Relaxed surfaces of Cu2GeSeS2 (Cc)

Miller indices refer to the conventional cell with roughly a = 6.5 Å, b = 11.4 Å, c = 6.6 Å, beta = 108.5°. A slab's termination, or an adsorbate's site, needn't be the most stable one. Unless it was free, the lattice is the bulk crystal's, which may come from another functional.

A (001) slab (8 Cu, 4 Ge, 8 S and 4 Se atoms), relaxed in r2SCAN with the first 12 atoms held:
24
Lattice="6.5335 0 0 -3.2668 5.6963 0 0 0 24.3372" pbc="T T F"
S -0.184 0.957 10.199
S 3.092 2.831 10.189
Se -0.131 4.705 10.186
Ge 1.943 1.041 10.845
Cu -1.328 2.736 11.035
Cu 2.188 4.741 11.036
Se 2.069 0.991 13.301
S -1.242 2.865 13.304
S 2.016 4.739 13.314
Ge -2.391 4.655 13.961
Cu 4.388 0.955 14.152
Cu 0.872 2.961 14.151
Se 4.182 0.99 6.966
S 0.873 2.896 7.133
S -2.37 4.758 7.142
Ge -0.216 4.746 7.692
Cu -0.119 0.969 7.854
Cu 3.041 2.918 7.851
S 4.372 0.892 16.43
S 0.952 2.695 16.423
Se -2.279 4.715 16.382
Cu 3.121 2.665 16.593
Cu 0.068 4.678 16.561
Ge -0.146 1 17.607

A (010) slab (8 Cu, 4 Ge, 8 S and 4 Se atoms), relaxed in r2SCAN:
24
Lattice="6.5335 0 0 -2.1337 6.231 0 0 0 23.6219" pbc="T T F"
Se -0.198 2.261 6.824
S 2.075 5.361 6.948
Ge 6.053 0.102 7.591
Cu 1.763 3.273 7.631
Cu 0.938 6.187 8.745
Cu 5.364 2.994 8.943
S -1.176 5.313 8.91
S 3.182 2.218 9.012
Ge 2.022 2.844 10.802
Se 2.131 5.302 10.792
Cu -2.079 6.182 10.836
S -0.116 2.237 10.853
Se 3.198 2.186 12.83
Cu -1.012 3.066 12.785
S -1.183 5.352 12.769
Ge 0.955 5.96 12.82
S 2.115 5.334 14.61
S -0.109 2.197 14.712
Cu 4.297 6.109 14.679
Cu 2.005 3.071 14.877
Cu 2.83 0.158 15.991
Ge 4.987 3.218 16.031
S 3.142 2.245 16.673
Se -1.264 5.377 16.798

A (110) slab (16 Cu, 8 Ge, 16 S and 8 Se atoms), relaxed in r2SCAN with the first 16 atoms held:
48
Lattice="8.5181 0 0 0.0303 10.0219 0 0 0 25.006" pbc="T T F"
Se 2.869 4.739 11.261
Se 7.143 9.75 11.261
Cu 3.724 2.443 11.447
Cu 7.998 7.454 11.447
S 1.966 1.158 12.103
S 6.24 6.169 12.103
Cu 7.018 4.067 12.503
Cu 2.774 9.078 12.503
S 5.373 2.564 13.008
S 1.129 7.575 13.008
Cu 6.158 0.471 13.414
Cu 1.915 5.482 13.414
S 0.272 3.978 13.921
S 4.547 8.988 13.921
Cu 1.002 1.828 14.056
Cu 5.276 6.839 14.056
S 1.932 4.135 7.463
S 6.026 8.985 7.472
Cu 7.955 9.804 7.765
Cu 2.672 2.244 8.263
Cu 6.864 7.084 8.335
S 1.273 0.471 8.507
S 5.34 5.439 8.46
Cu 6.016 3.467 9.196
Cu 1.767 8.434 9.194
S 4.549 1.857 9.351
Ge 1.281 4.817 9.366
S 0.294 6.844 9.36
Ge 5.467 9.826 9.455
Se 8.02 3.389 10.366
Se 3.763 8.339 10.394
Ge 0.437 1.166 10.508
Ge 4.742 6.094 10.46
S 7.977 0.364 14.804
S 3.718 5.387 14.821
Ge 4.576 3.319 14.934
Ge 0.292 8.297 14.948
Se 2.846 1.753 15.615
Se 7.011 6.91 15.793
Ge 7.98 4.699 15.886
Ge 3.907 9.498 16
Cu 6.579 0.91 16.411
Cu 2.329 5.856 16.449
Se 6.196 3.255 16.719
Se 1.955 8.238 16.728
Cu 1.922 3.177 17.065
S 5.304 9.599 17.599
S 0.786 4.83 17.703

A (13-1) slab (16 Cu, 8 Ge, 16 S and 8 Se atoms), relaxed in r2SCAN with the first 24 atoms held:
48
Lattice="7.6278 0 0 1.9749 9.8254 0 0 0 24.2948" pbc="T T F"
S 1.745 2.839 10.192
S 5.559 2.82 10.164
Se 3.698 6.05 10.166
S 7.492 6.111 10.164
Se 5.627 9.373 10.234
S 9.421 9.395 10.177
Cu 7.47 1.755 10.804
Ge 1.618 4.951 10.886
Cu 3.656 1.886 10.988
Cu 5.73 4.927 11.009
Cu 7.659 8.209 11.019
Ge 3.548 8.333 11.036
Se 7.466 1.701 13.26
S 3.633 1.762 13.258
Se 1.768 5.025 13.328
S 5.562 5.046 13.272
S 3.675 8.296 13.259
S 7.489 8.316 13.286
Cu 5.586 7.232 13.899
Ge 5.387 0.602 13.981
Cu 1.871 0.579 14.103
Cu 3.8 3.861 14.113
Ge 7.317 3.984 14.131
Cu 1.772 7.363 14.082
Se 7.446 3.883 6.98
S 1.714 0.614 7.111
Se 5.54 0.598 7.062
S 3.651 3.9 7.125
S 5.589 7.2 7.093
S 1.752 7.148 7.162
Cu 3.648 6.119 7.588
Cu 7.52 6.173 7.824
Ge 5.474 9.313 7.757
Cu 1.805 2.763 7.854
Ge 5.491 2.922 7.894
Cu 1.944 9.206 7.875
Se 5.453 7.28 16.34
Se 5.553 0.641 16.396
S 1.825 0.689 16.386
S 7.467 3.964 16.374
S 3.613 4.087 16.395
S 1.822 7.154 16.362
Cu 1.786 2.882 16.525
Cu 5.479 2.991 16.516
Cu 7.495 6.192 16.55
Cu 1.978 9.322 16.516
Ge 3.546 6.12 17.603
Ge 5.468 9.444 17.621
